Relaxed point defects in Ga2O3 (R-3c)

Each is one defect in a periodic cell, named by the atoms that it adds and removes. Nearby atoms may have rearranged, and its site needn't be the most stable one. Unless it was free, the lattice is the bulk crystal's, which may come from another functional.

One O vacancy (Ga32O47, charge +2), loosely relaxed in r2SCAN:
79
Lattice="-4.9846 -8.6336 0 -9.9692 0 0 -4.9846 -2.8779 -8.9609" pbc="T T T"
Ga -14.925 -8.607 -8.68
Ga -9.973 -8.628 -8.661
Ga -7.515 -4.323 -8.702
Ga -12.457 -4.309 -8.648
O -16.69 -8.672 -7.921
O -6.799 -2.743 -7.864
O -13.99 -10.055 -7.839
O -8.966 -10.093 -7.782
O -11.696 -8.774 -7.823
O -9.211 -7.061 -7.846
O -14.191 -7.033 -7.832
O -11.483 -5.754 -7.836
O -6.474 -5.695 -7.837
O -14.161 -4.377 -7.76
O -9.228 -4.447 -7.84
O -11.73 -2.722 -7.787
Ga -5.113 -2.858 -7.129
Ga -12.452 -7.198 -7.017
Ga -7.47 -7.111 -7.031
Ga -9.956 -2.878 -7.021
Ga -17.317 -9.872 -6.593
Ga -12.476 -10.062 -6.425
Ga -9.978 -5.767 -6.437
Ga -14.927 -5.74 -6.409
O -10.646 -10.264 -5.614
O -15.734 -10.195 -5.61
O -13.219 -8.51 -5.592
O -8.213 -8.515 -5.62
O -15.931 -7.179 -5.611
O -10.946 -7.209 -5.588
O -13.197 -5.88 -5.581
O -8.231 -5.884 -5.611
O -10.753 -4.198 -5.592
O -5.666 -4.129 -5.588
O -8.46 -2.878 -5.6
Ga -14.963 -8.622 -4.765
Ga -9.942 -8.647 -4.793
Ga -7.489 -4.327 -4.781
Ga -12.335 -4.516 -4.61
Ga -12.457 -7.278 -4.169
Ga -7.467 -7.19 -4.182
Ga -9.957 -2.877 -4.179
Ga -5.117 -2.892 -4.069
O -11.459 -8.692 -3.367
O -6.499 -8.634 -3.365
O -9.204 -7.354 -3.37
O -14.196 -7.322 -3.355
O -6.714 -5.61 -3.378
O -9.006 -4.335 -3.367
O -3.985 -4.292 -3.425
O -11.73 -3.028 -3.416
O -4.196 -1.371 -3.434
O -9.231 -1.304 -3.361
O -11.71 -5.712 -3.281
O -6.801 -3.006 -3.338
Ga -2.487 -1.445 -2.55
Ga -9.942 -5.784 -2.525
Ga -4.989 -5.757 -2.538
Ga -7.516 -1.429 -2.499
Ga -9.97 -8.645 -1.953
Ga -14.973 -8.627 -1.949
Ga -12.453 -4.318 -1.879
Ga -7.495 -4.311 -1.934
O -13.231 -8.761 -1.109
O -8.239 -8.777 -1.149
O -10.71 -7.081 -1.113
O -5.74 -7.069 -1.097
O -13.465 -5.754 -1.12
O -8.454 -5.755 -1.122
O -10.71 -4.435 -1.132
O -5.739 -4.443 -1.144
O -3.263 -2.753 -1.132
O -8.243 -2.737 -1.092
O -10.953 -1.442 -1.123
O -5.971 -1.435 -1.116
Ga -12.452 -7.193 -0.367
Ga -7.494 -7.197 -0.312
Ga -9.973 -2.87 -0.29
Ga -5.005 -2.881 -0.294

One O vacancy (Ga32O47, charge +1, atomic moments summing to 0.6 μB), loosely relaxed in r2SCAN:
79
Lattice="-4.9846 -8.6336 0 -9.9692 0 0 -4.9846 -2.8779 -8.9609" pbc="T T T"
Ga -14.951 -8.625 -8.665
Ga -9.973 -8.629 -8.666
Ga -12.457 -4.32 -8.659
Ga -7.499 -4.332 -8.688
O -16.694 -8.753 -7.854
O -6.773 -2.75 -7.857
O -13.981 -10.066 -7.843
O -8.991 -10.095 -7.814
O -11.7 -8.771 -7.83
O -14.196 -7.051 -7.837
O -9.208 -7.069 -7.844
O -11.478 -5.76 -7.843
O -6.486 -5.734 -7.834
O -9.218 -4.45 -7.845
O -14.177 -4.409 -7.794
O -11.712 -2.75 -7.821
Ga -5.074 -2.871 -7.094
Ga -12.455 -7.196 -7.017
Ga -7.468 -7.181 -7.02
Ga -9.957 -2.882 -7.017
Ga -17.405 -10.04 -6.468
Ga -12.468 -10.064 -6.427
Ga -14.938 -5.753 -6.42
Ga -9.966 -5.764 -6.433
O -15.698 -10.204 -5.6
O -10.666 -10.247 -5.609
O -13.211 -8.502 -5.597
O -8.222 -8.519 -5.606
O -15.928 -7.186 -5.601
O -10.943 -7.203 -5.599
O -13.205 -5.873 -5.595
O -8.224 -5.891 -5.606
O -10.716 -4.19 -5.601
O -5.682 -4.146 -5.594
O -8.442 -2.878 -5.6
Ga -14.952 -8.626 -4.77
Ga -9.954 -8.636 -4.785
Ga -7.481 -4.326 -4.779
Ga -12.42 -4.348 -4.73
Ga -12.453 -7.207 -4.18
Ga -7.471 -7.192 -4.182
Ga -9.956 -2.874 -4.182
Ga -5.075 -2.884 -4.106
O -11.469 -8.652 -3.371
O -6.495 -8.628 -3.36
O -14.192 -7.315 -3.358
O -9.21 -7.334 -3.364
O -6.717 -5.612 -3.372
O -8.995 -4.323 -3.361
O -4.006 -4.292 -3.388
O -11.708 -3.001 -3.376
O -9.22 -1.301 -3.357
O -4.211 -1.342 -3.407
O -11.71 -5.633 -3.344
O -6.771 -2.999 -3.345
Ga -9.965 -5.762 -2.533
Ga -4.988 -5.758 -2.534
Ga -7.498 -1.419 -2.516
Ga -2.489 -1.434 -2.54
Ga -9.975 -8.632 -1.951
Ga -14.962 -8.629 -1.947
Ga -12.457 -4.319 -1.931
Ga -7.493 -4.313 -1.937
O -13.225 -8.76 -1.11
O -8.24 -8.771 -1.14
O -10.727 -7.068 -1.122
O -5.744 -7.067 -1.109
O -13.45 -5.756 -1.119
O -8.46 -5.754 -1.12
O -10.725 -4.446 -1.118
O -5.742 -4.446 -1.133
O -3.256 -2.755 -1.132
O -8.242 -2.741 -1.103
O -10.951 -1.438 -1.114
O -5.966 -1.438 -1.127
Ga -12.457 -7.194 -0.312
Ga -7.493 -7.195 -0.307
Ga -9.975 -2.879 -0.292
Ga -4.991 -2.881 -0.298

One Ga vacancy (Ga31O48, charge -3), loosely relaxed in r2SCAN:
79
Lattice="-4.9846 -8.6336 0 -9.9692 0 0 -4.9846 -2.8779 -8.9609" pbc="T T T"
Ga -9.956 -8.651 -8.663
Ga -14.954 -8.634 -8.683
Ga -12.482 -4.316 -8.661
Ga -7.468 -4.298 -8.662
O -8.987 -10.086 -7.852
O -11.725 -8.729 -7.892
O -6.514 -5.789 -7.892
O -14.208 -4.438 -7.851
O -11.666 -2.744 -7.891
O -13.985 -10.068 -7.837
O -16.68 -8.752 -7.836
O -14.197 -7.075 -7.836
O -9.222 -7.063 -7.831
O -11.477 -5.75 -7.832
O -9.21 -4.452 -7.83
O -6.711 -2.74 -7.85
Ga -12.444 -7.188 -7.004
Ga -7.493 -7.18 -7.004
Ga -9.971 -2.898 -7.003
Ga -4.984 -2.879 -6.79
Ga -17.432 -10.062 -6.447
Ga -12.479 -10.066 -6.447
Ga -14.95 -5.774 -6.446
Ga -9.97 -5.757 -6.374
O -10.793 -10.138 -5.715
O -5.767 -4.281 -5.715
O -13.349 -2.855 -5.715
O -15.692 -10.193 -5.617
O -13.237 -8.498 -5.616
O -8.233 -8.496 -5.61
O -15.933 -7.214 -5.615
O -10.93 -7.233 -5.595
O -13.209 -5.892 -5.609
O -8.212 -5.851 -5.595
O -10.768 -4.189 -5.595
O -8.465 -2.882 -5.607
Ga -14.955 -8.634 -4.764
Ga -9.963 -8.807 -4.736
Ga -12.611 -4.237 -4.735
Ga -7.331 -4.225 -4.733
Ga -12.434 -7.181 -4.198
Ga -7.505 -7.177 -4.197
Ga -9.97 -2.908 -4.197
O -11.505 -8.628 -3.357
O -6.497 -8.617 -3.369
O -14.184 -7.33 -3.37
O -9.211 -7.28 -3.359
O -11.672 -5.649 -3.361
O -6.715 -5.648 -3.356
O -9.026 -4.334 -3.36
O -11.687 -2.987 -3.354
O -9.227 -1.315 -3.368
O -3.906 -4.388 -3.296
O -6.828 -3.055 -3.294
O -4.219 -1.19 -3.296
Ga -4.965 -5.712 -2.579
Ga -7.448 -1.478 -2.578
Ga -2.542 -1.442 -2.579
Ga -9.969 -5.755 -2.54
Ga -9.948 -8.655 -1.964
Ga -14.955 -8.634 -1.957
Ga -12.488 -4.325 -1.964
Ga -7.472 -4.288 -1.963
O -13.22 -8.775 -1.141
O -8.224 -8.737 -1.078
O -10.717 -7.079 -1.118
O -5.731 -7.064 -1.14
O -13.422 -5.778 -1.079
O -8.452 -5.743 -1.117
O -5.734 -4.462 -1.099
O -10.738 -4.449 -1.119
O -8.263 -2.756 -1.076
O -3.241 -2.738 -1.099
O -10.96 -1.431 -1.14
O -5.98 -1.438 -1.097
Ga -12.463 -7.222 -0.296
Ga -7.453 -7.184 -0.295
Ga -9.992 -2.861 -0.295
Ga -4.985 -2.878 -0.314

One Ga vacancy (Ga31O48, charge -2, atomic moments summing to 0.9 μB), loosely relaxed in r2SCAN:
79
Lattice="-4.9846 -8.6336 0 -9.9692 0 0 -4.9846 -2.8779 -8.9609" pbc="T T T"
Ga -14.954 -8.632 -8.669
Ga -9.961 -8.649 -8.659
Ga -12.48 -4.316 -8.654
Ga -7.468 -4.303 -8.655
O -8.99 -10.082 -7.853
O -11.728 -8.729 -7.896
O -6.512 -5.788 -7.887
O -14.207 -4.438 -7.85
O -11.668 -2.744 -7.89
O -6.712 -2.745 -7.854
O -13.983 -10.072 -7.84
O -16.684 -8.75 -7.835
O -14.196 -7.072 -7.836
O -9.222 -7.062 -7.833
O -11.476 -5.75 -7.834
O -9.211 -4.453 -7.835
Ga -12.446 -7.188 -7.007
Ga -7.492 -7.18 -7.005
Ga -9.972 -2.897 -7.006
Ga -4.982 -2.876 -6.809
Ga -17.43 -10.059 -6.448
Ga -12.481 -10.067 -6.449
Ga -14.948 -5.774 -6.443
Ga -9.971 -5.754 -6.382
O -10.795 -10.145 -5.712
O -5.757 -4.274 -5.701
O -13.354 -2.846 -5.706
O -15.691 -10.194 -5.615
O -13.234 -8.497 -5.615
O -8.239 -8.501 -5.602
O -15.935 -7.215 -5.614
O -10.935 -7.221 -5.597
O -13.209 -5.887 -5.604
O -8.217 -5.857 -5.592
O -10.762 -4.188 -5.593
O -8.464 -2.884 -5.607
Ga -9.989 -8.781 -4.779
Ga -14.953 -8.634 -4.769
Ga -12.588 -4.234 -4.757
Ga -7.345 -4.243 -4.756
Ga -12.44 -7.182 -4.201
Ga -7.494 -7.18 -4.205
Ga -9.964 -2.903 -4.201
O -11.493 -8.631 -3.357
O -6.502 -8.621 -3.366
O -14.186 -7.327 -3.367
O -9.212 -7.321 -3.359
O -11.677 -5.645 -3.36
O -6.717 -5.64 -3.357
O -9.007 -4.337 -3.362
O -11.685 -2.995 -3.354
O -9.23 -1.312 -3.365
O -3.901 -4.39 -3.302
O -6.851 -3.036 -3.307
O -4.201 -1.19 -3.31
Ga -4.974 -5.727 -2.564
Ga -7.468 -1.453 -2.558
Ga -9.969 -5.761 -2.53
Ga -2.498 -1.451 -2.549
Ga -14.953 -8.631 -1.952
Ga -9.975 -8.644 -1.933
Ga -12.474 -4.324 -1.948
Ga -7.472 -4.302 -1.949
O -13.218 -8.772 -1.137
O -8.233 -8.749 -1.096
O -10.725 -7.069 -1.115
O -5.736 -7.063 -1.14
O -13.427 -5.772 -1.086
O -8.457 -5.754 -1.122
O -5.732 -4.454 -1.114
O -10.728 -4.45 -1.12
O -8.255 -2.757 -1.085
O -3.244 -2.74 -1.109
O -10.953 -1.431 -1.132
O -5.977 -1.444 -1.108
Ga -12.47 -7.215 -0.288
Ga -7.458 -7.192 -0.294
Ga -9.983 -2.863 -0.289
Ga -4.984 -2.88 -0.304

One interstitial O atom (Ga32O49, charge -2), loosely relaxed in r2SCAN:
81
Lattice="-4.9846 -8.6336 0 -9.9692 0 0 -4.9846 -2.8779 -8.9609" pbc="T T T"
Ga -9.965 -8.619 -8.725
Ga -14.953 -8.619 -8.628
Ga -12.453 -4.322 -8.649
Ga -7.344 -4.316 -8.394
O -6.554 -6.032 -8.078
O -11.737 -11.127 -8.027
O -14.02 -10.053 -7.805
O -8.995 -10.075 -7.812
O -16.677 -8.822 -7.796
O -11.698 -8.661 -7.848
O -9.225 -7.065 -7.82
O -14.205 -7.046 -7.791
O -11.451 -5.729 -7.824
O -14.168 -4.443 -7.823
O -9.174 -4.425 -7.79
O -11.713 -2.77 -7.798
Ga -5.055 -2.857 -7.079
Ga -7.48 -7.252 -7.007
Ga -12.472 -7.15 -7.003
Ga -9.969 -2.863 -6.979
O -6.361 -4.209 -6.579
Ga -12.479 -10.029 -6.497
Ga -17.479 -10.131 -6.388
Ga -9.961 -5.768 -6.395
Ga -15.006 -5.654 -6.273
O -10.757 -10.281 -5.603
O -15.733 -10.21 -5.571
O -8.256 -8.553 -5.581
O -13.228 -8.499 -5.588
O -15.964 -7.217 -5.591
O -10.937 -7.224 -5.588
O -13.17 -5.874 -5.583
O -8.229 -5.926 -5.571
O -10.709 -4.195 -5.573
O -13.486 -2.949 -5.558
O -8.462 -2.831 -5.579
Ga -7.358 -4.308 -4.895
Ga -9.996 -8.698 -4.77
Ga -14.963 -8.636 -4.762
Ga -12.411 -4.317 -4.67
O -5.453 -4.74 -4.586
Ga -12.444 -7.191 -4.184
Ga -7.515 -7.225 -4.156
Ga -9.92 -2.867 -4.16
Ga -4.925 -2.934 -4.082
O -11.492 -8.654 -3.362
O -14.19 -7.287 -3.368
O -9.262 -7.347 -3.367
O -11.662 -5.658 -3.357
O -8.959 -4.318 -3.377
O -6.486 -8.649 -3.338
O -11.617 -2.956 -3.311
O -6.725 -2.982 -3.334
O -9.2 -1.274 -3.334
O -4.222 -1.321 -3.346
O -6.917 -5.826 -3.07
O -3.767 -4.224 -3.137
Ga -5.039 -5.651 -2.755
Ga -9.951 -5.751 -2.538
Ga -7.477 -1.437 -2.511
Ga -2.475 -1.435 -2.428
Ga -7.484 -4.318 -1.96
Ga -14.945 -8.591 -1.924
Ga -9.971 -8.623 -1.941
Ga -12.426 -4.293 -1.784
O -8.249 -8.717 -1.171
O -10.661 -4.473 -1.151
O -5.713 -4.397 -1.158
O -13.201 -8.756 -1.105
O -10.73 -7.081 -1.102
O -5.68 -7.02 -1.126
O -8.504 -5.717 -1.053
O -8.231 -2.754 -1.1
O -3.228 -2.683 -1.069
O -5.956 -1.424 -1.092
O -13.386 -5.751 -1.03
O -10.913 -1.396 -1.036
Ga -7.464 -7.155 -0.424
Ga -12.444 -7.196 -0.26
Ga -4.942 -2.851 -0.273
Ga -9.958 -2.893 -0.244

One interstitial O atom (Ga32O49, charge -1, atomic moments summing to 0.9 μB), loosely relaxed in r2SCAN:
81
Lattice="-4.9846 -8.6336 0 -9.9692 0 0 -4.9846 -2.8779 -8.9609" pbc="T T T"
Ga -9.97 -8.621 -8.673
Ga -14.956 -8.625 -8.634
Ga -12.453 -4.324 -8.645
Ga -7.423 -4.311 -8.579
O -6.515 -5.912 -7.989
O -6.735 -2.593 -7.997
O -13.997 -10.063 -7.818
O -8.99 -10.066 -7.819
O -16.686 -8.791 -7.817
O -11.7 -8.715 -7.83
O -14.191 -7.057 -7.811
O -9.215 -7.064 -7.814
O -11.457 -5.742 -7.823
O -14.184 -4.446 -7.823
O -9.185 -4.432 -7.798
O -11.711 -2.761 -7.809
Ga -5.02 -2.849 -7.06
Ga -12.458 -7.174 -6.995
Ga -7.476 -7.221 -7.002
Ga -9.968 -2.871 -6.98
Ga -17.461 -10.099 -6.398
Ga -12.469 -10.072 -6.449
Ga -9.958 -5.758 -6.39
Ga -14.978 -5.715 -6.381
O -6.337 -4.12 -6.399
O -10.734 -10.253 -5.581
O -15.73 -10.201 -5.577
O -13.216 -8.512 -5.584
O -8.245 -8.533 -5.58
O -15.953 -7.216 -5.601
O -10.931 -7.215 -5.582
O -13.162 -5.897 -5.598
O -8.232 -5.919 -5.558
O -10.727 -4.194 -5.576
O -13.473 -2.915 -5.582
O -8.488 -2.837 -5.561
Ga -9.978 -8.664 -4.76
Ga -14.955 -8.63 -4.768
O -5.38 -4.664 -4.775
Ga -7.422 -4.318 -4.785
Ga -12.452 -4.328 -4.714
Ga -12.449 -7.194 -4.179
Ga -7.49 -7.209 -4.158
Ga -9.949 -2.869 -4.165
Ga -4.934 -2.896 -4.101
O -11.483 -8.647 -3.35
O -14.191 -7.298 -3.36
O -8.978 -4.312 -3.353
O -6.49 -8.639 -3.344
O -9.23 -7.338 -3.343
O -11.68 -5.644 -3.344
O -11.662 -2.983 -3.328
O -6.719 -2.999 -3.338
O -9.209 -1.287 -3.335
O -4.216 -1.31 -3.34
O -6.831 -5.722 -3.174
O -3.862 -4.257 -3.165
Ga -4.994 -5.714 -2.573
Ga -9.954 -5.758 -2.528
Ga -7.479 -1.438 -2.516
Ga -2.477 -1.438 -2.482
Ga -14.946 -8.607 -1.935
Ga -9.969 -8.631 -1.931
Ga -7.481 -4.32 -1.928
Ga -12.429 -4.306 -1.849
O -13.21 -8.761 -1.1
O -8.239 -8.749 -1.136
O -10.727 -7.077 -1.1
O -5.707 -7.033 -1.123
O -13.418 -5.759 -1.064
O -8.483 -5.736 -1.072
O -10.686 -4.465 -1.131
O -5.731 -4.416 -1.107
O -8.228 -2.751 -1.102
O -3.229 -2.711 -1.076
O -10.919 -1.421 -1.09
O -5.958 -1.435 -1.098
Ga -7.476 -7.166 -0.354
Ga -12.451 -7.198 -0.268
Ga -9.959 -2.889 -0.275
Ga -4.957 -2.861 -0.265

One interstitial Ga atom (Ga33O48, charge +3), relaxed in r2SCAN:
81
Lattice="-4.9846 -8.6336 0 -9.9692 0 0 -4.9846 -2.8779 -8.9609" pbc="T T T"
Ga -9.966 -8.657 -8.694
Ga -12.48 -4.307 -8.693
Ga -7.455 -4.304 -8.694
Ga -14.953 -8.635 -8.425
O -9.142 -7.072 -7.965
O -11.519 -5.812 -7.967
O -9.237 -4.38 -7.966
O -13.938 -10.072 -7.782
O -8.983 -10.067 -7.835
O -16.703 -8.793 -7.78
O -11.667 -8.746 -7.8
O -14.214 -7.038 -7.781
O -6.525 -5.735 -7.8
O -14.191 -4.453 -7.836
O -11.708 -2.786 -7.799
O -6.727 -2.747 -7.835
Ga -12.471 -7.198 -7.021
Ga -7.466 -7.206 -7.018
Ga -9.963 -2.865 -7.019
Ga -4.982 -2.879 -7.037
Ga -9.965 -5.754 -6.889
Ga -17.455 -10.072 -6.407
Ga -12.457 -10.085 -6.41
Ga -14.944 -5.75 -6.409
O -15.704 -10.236 -5.591
O -10.738 -10.237 -5.597
O -13.192 -8.49 -5.592
O -8.234 -8.47 -5.573
O -15.96 -7.184 -5.59
O -10.806 -7.127 -5.606
O -13.181 -5.906 -5.575
O -8.359 -5.801 -5.606
O -10.733 -4.35 -5.608
O -5.704 -4.188 -5.596
O -13.459 -2.853 -5.594
O -8.486 -2.9 -5.572
Ga -9.971 -8.713 -4.806
Ga -14.952 -8.635 -4.781
Ga -12.523 -4.28 -4.804
Ga -7.406 -4.282 -4.804
Ga -9.967 -5.758 -4.48
Ga -12.526 -7.232 -4.156
Ga -7.41 -7.235 -4.155
Ga -4.982 -2.88 -4.179
Ga -9.961 -2.802 -4.153
O -6.474 -8.662 -3.365
O -11.447 -8.615 -3.387
O -14.229 -7.326 -3.364
O -9.2 -7.165 -3.351
O -11.574 -5.713 -3.353
O -6.752 -5.609 -3.385
O -9.128 -4.388 -3.352
O -3.973 -4.331 -3.369
O -11.699 -3.045 -3.387
O -6.742 -3.024 -3.368
O -9.195 -1.277 -3.363
O -4.229 -1.279 -3.368
Ga -4.99 -5.764 -2.551
Ga -2.478 -1.442 -2.552
Ga -7.476 -1.43 -2.55
Ga -9.97 -5.76 -2.07
Ga -14.951 -8.635 -1.922
Ga -9.971 -8.649 -1.941
Ga -12.469 -4.308 -1.94
Ga -7.463 -4.317 -1.94
O -8.226 -8.728 -1.161
O -13.409 -5.779 -1.158
O -5.721 -4.477 -1.179
O -8.267 -2.768 -1.16
O -3.231 -2.721 -1.179
O -5.995 -1.442 -1.177
O -13.207 -8.767 -1.124
O -5.743 -7.061 -1.124
O -10.952 -1.447 -1.124
O -10.697 -7.134 -0.993
O -8.416 -5.702 -0.993
O -10.793 -4.442 -0.993
Ga -4.982 -2.88 -0.534
Ga -12.48 -7.21 -0.265
Ga -7.455 -7.207 -0.267
Ga -9.969 -2.856 -0.266

O in place of one Ga atom (Ga31O49, charge +1), loosely relaxed in r2SCAN:
80
Lattice="-4.9846 -8.6336 0 -9.9692 0 0 -4.9846 -2.8779 -8.9609" pbc="T T T"
Ga -14.947 -8.65 -8.654
Ga -9.975 -8.652 -8.64
Ga -12.465 -4.289 -8.591
Ga -7.46 -4.323 -8.648
O -8.978 -10.069 -7.867
O -11.725 -8.737 -7.892
O -14.182 -7.066 -7.866
O -9.233 -7.068 -7.861
O -6.51 -5.792 -7.88
O -14.207 -4.461 -7.871
O -11.653 -2.73 -7.89
O -13.97 -10.094 -7.817
O -16.679 -8.756 -7.848
O -11.485 -5.751 -7.849
O -9.204 -4.456 -7.837
O -6.709 -2.754 -7.849
Ga -12.454 -7.202 -7.013
Ga -7.494 -7.209 -7.031
Ga -9.964 -2.9 -7.008
Ga -4.971 -2.867 -6.858
Ga -14.943 -5.792 -6.458
Ga -17.413 -10.068 -6.437
Ga -12.474 -10.069 -6.432
Ga -9.996 -5.774 -6.44
O -10.756 -10.135 -5.714
O -5.797 -4.275 -5.702
O -13.353 -2.889 -5.744
O -15.67 -10.216 -5.6
O -13.231 -8.492 -5.617
O -8.234 -8.52 -5.599
O -15.944 -7.21 -5.607
O -10.959 -7.201 -5.596
O -13.217 -5.869 -5.597
O -8.262 -5.946 -5.623
O -10.694 -4.194 -5.593
O -8.395 -2.894 -5.533
Ga -7.474 -4.426 -4.874
Ga -9.994 -8.703 -4.808
Ga -14.948 -8.633 -4.787
Ga -12.49 -4.241 -4.825
Ga -12.468 -7.172 -4.211
Ga -7.484 -7.233 -4.207
Ga -9.944 -2.884 -4.183
O -5.153 -2.937 -3.876
O -11.498 -8.631 -3.365
O -6.489 -8.642 -3.361
O -14.204 -7.315 -3.364
O -9.219 -7.324 -3.365
O -11.745 -5.586 -3.365
O -6.74 -5.59 -3.373
O -4.056 -4.311 -3.364
O -11.705 -3.013 -3.372
O -6.298 -2.965 -3.365
O -9.182 -1.313 -3.356
O -8.902 -4.303 -3.35
O -4.206 -1.213 -3.334
Ga -9.994 -5.753 -2.547
Ga -5.019 -5.78 -2.513
Ga -2.471 -1.463 -2.52
Ga -7.529 -1.277 -2.406
Ga -14.988 -8.617 -1.947
Ga -9.961 -8.593 -1.921
Ga -12.42 -4.305 -1.915
Ga -7.543 -4.432 -1.838
O -5.771 -4.426 -1.16
O -8.184 -2.757 -1.197
O -8.232 -8.778 -1.111
O -13.259 -8.739 -1.084
O -10.758 -7.047 -1.135
O -5.759 -7.049 -1.138
O -8.496 -5.833 -1.097
O -13.456 -5.724 -1.143
O -10.681 -4.439 -1.142
O -3.26 -2.757 -1.143
O -10.947 -1.447 -1.14
O -5.969 -1.427 -1.145
Ga -12.488 -7.166 -0.276
Ga -7.462 -7.241 -0.253
Ga -9.938 -2.854 -0.305
Ga -4.989 -2.877 -0.299

O in place of one Ga atom (Ga31O49, charge -1), loosely relaxed in r2SCAN:
80
Lattice="-4.9846 -8.6336 0 -9.9692 0 0 -4.9846 -2.8779 -8.9609" pbc="T T T"
Ga -14.949 -8.634 -8.685
Ga -12.47 -4.302 -8.65
Ga -9.977 -8.65 -8.645
Ga -7.458 -4.315 -8.643
O -13.981 -10.074 -7.854
O -8.985 -10.078 -7.871
O -16.685 -8.752 -7.858
O -11.737 -8.728 -7.898
O -6.507 -5.802 -7.901
O -14.2 -4.442 -7.865
O -11.656 -2.735 -7.905
O -6.715 -2.743 -7.864
O -14.191 -7.072 -7.848
O -9.222 -7.067 -7.846
O -11.474 -5.745 -7.845
O -9.205 -4.455 -7.847
Ga -12.452 -7.182 -7.018
Ga -7.487 -7.194 -7.018
Ga -9.96 -2.891 -7.019
Ga -4.982 -2.881 -6.815
Ga -17.425 -10.065 -6.46
Ga -12.477 -10.063 -6.452
Ga -14.952 -5.776 -6.452
Ga -9.965 -5.758 -6.415
O -10.784 -10.135 -5.723
O -5.772 -4.278 -5.724
O -13.344 -2.863 -5.73
O -15.688 -10.201 -5.618
O -13.23 -8.488 -5.614
O -8.241 -8.514 -5.607
O -15.939 -7.218 -5.617
O -10.945 -7.204 -5.603
O -13.216 -5.873 -5.599
O -8.223 -5.882 -5.604
O -10.73 -4.19 -5.608
O -8.45 -2.885 -5.608
Ga -9.996 -8.744 -4.812
Ga -14.953 -8.636 -4.785
Ga -7.367 -4.287 -4.802
Ga -12.524 -4.235 -4.822
Ga -12.449 -7.182 -4.209
Ga -7.495 -7.196 -4.211
Ga -9.955 -2.898 -4.209
O -11.482 -8.638 -3.369
O -6.498 -8.631 -3.369
O -9.223 -7.357 -3.373
O -14.192 -7.304 -3.368
O -11.733 -5.602 -3.37
O -6.717 -5.64 -3.365
O -8.984 -4.331 -3.375
O -11.695 -3.004 -3.364
O -9.213 -1.31 -3.371
O -4.009 -4.277 -3.338
O -6.782 -3.033 -3.329
O -4.937 -2.899 -3.35
O -4.2 -1.314 -3.339
Ga -9.975 -5.764 -2.566
Ga -5.01 -5.765 -2.513
Ga -7.474 -1.431 -2.531
Ga -2.459 -1.448 -2.516
Ga -14.947 -8.633 -1.954
Ga -9.977 -8.623 -1.939
Ga -12.427 -4.314 -1.928
Ga -7.495 -4.331 -1.944
O -13.213 -8.762 -1.144
O -8.235 -8.768 -1.127
O -10.74 -7.053 -1.145
O -5.739 -7.073 -1.135
O -8.462 -5.782 -1.141
O -13.44 -5.746 -1.136
O -5.748 -4.458 -1.123
O -10.696 -4.445 -1.136
O -8.235 -2.753 -1.118
O -3.233 -2.755 -1.119
O -10.943 -1.437 -1.137
O -5.964 -1.436 -1.127
Ga -12.477 -7.194 -0.301
Ga -7.468 -7.212 -0.295
Ga -9.959 -2.862 -0.291
Ga -4.982 -2.881 -0.317

O in place of one Ga atom (Ga31O49, charge -3), loosely relaxed in r2SCAN:
80
Lattice="-4.9846 -8.6336 0 -9.9692 0 0 -4.9846 -2.8779 -8.9609" pbc="T T T"
Ga -14.957 -8.637 -8.69
Ga -9.971 -8.642 -8.68
Ga -12.503 -4.319 -8.637
Ga -7.464 -4.318 -8.644
O -13.991 -10.081 -7.857
O -9.01 -10.079 -7.863
O -16.68 -8.756 -7.858
O -11.737 -8.73 -7.906
O -6.5 -5.794 -7.874
O -14.235 -4.457 -7.875
O -11.667 -2.728 -7.91
O -6.722 -2.748 -7.866
O -14.201 -7.089 -7.841
O -9.239 -7.053 -7.847
O -11.49 -5.752 -7.818
O -9.213 -4.44 -7.838
Ga -12.46 -7.189 -7.016
Ga -7.494 -7.182 -7.038
Ga -9.993 -2.891 -7.004
Ga -4.995 -2.885 -6.811
Ga -17.451 -10.066 -6.453
Ga -12.495 -10.075 -6.463
Ga -14.953 -5.775 -6.442
Ga -9.971 -5.736 -6.404
O -13.311 -2.957 -5.852
O -10.805 -10.131 -5.738
O -8.224 -8.44 -5.711
O -5.777 -4.276 -5.72
O -15.712 -10.194 -5.613
O -13.237 -8.507 -5.622
O -15.926 -7.218 -5.614
O -10.943 -7.204 -5.616
O -13.217 -5.905 -5.609
O -8.223 -5.85 -5.599
O -10.766 -4.188 -5.596
O -8.479 -2.886 -5.619
Ga -9.998 -8.715 -4.854
Ga -14.955 -8.642 -4.766
Ga -12.608 -4.244 -4.741
Ga -7.348 -4.24 -4.743
Ga -12.453 -7.186 -4.2
Ga -7.496 -7.204 -4.216
Ga -9.967 -2.919 -4.191
O -8.774 -9.9 -3.953
O -11.483 -8.643 -3.388
O -6.472 -8.612 -3.357
O -9.215 -7.381 -3.36
O -14.183 -7.329 -3.37
O -11.667 -5.672 -3.367
O -6.724 -5.666 -3.365
O -9.042 -4.373 -3.375
O -9.222 -1.322 -3.374
O -3.893 -4.393 -3.302
O -6.874 -3.076 -3.306
O -11.675 -3.012 -3.335
O -4.603 -1.656 -2.776
Ga -9.967 -5.795 -2.561
Ga -4.973 -5.704 -2.589
Ga -7.44 -1.489 -2.574
Ga -2.493 -1.459 -2.522
Ga -14.945 -8.627 -1.963
Ga -12.473 -4.348 -1.964
Ga -7.493 -4.299 -1.973
Ga -10.009 -8.645 -1.899
O -13.225 -8.769 -1.151
O -8.224 -8.757 -1.125
O -10.738 -7.072 -1.127
O -5.737 -7.061 -1.146
O -13.432 -5.782 -1.087
O -8.46 -5.773 -1.139
O -10.727 -4.465 -1.122
O -5.744 -4.453 -1.118
O -8.277 -2.774 -1.086
O -10.949 -1.428 -1.135
O -3.178 -2.793 -1.018
O -6.054 -1.435 -1.011
Ga -12.484 -7.219 -0.289
Ga -7.455 -7.201 -0.312
Ga -9.992 -2.877 -0.302
Ga -4.982 -2.877 -0.331
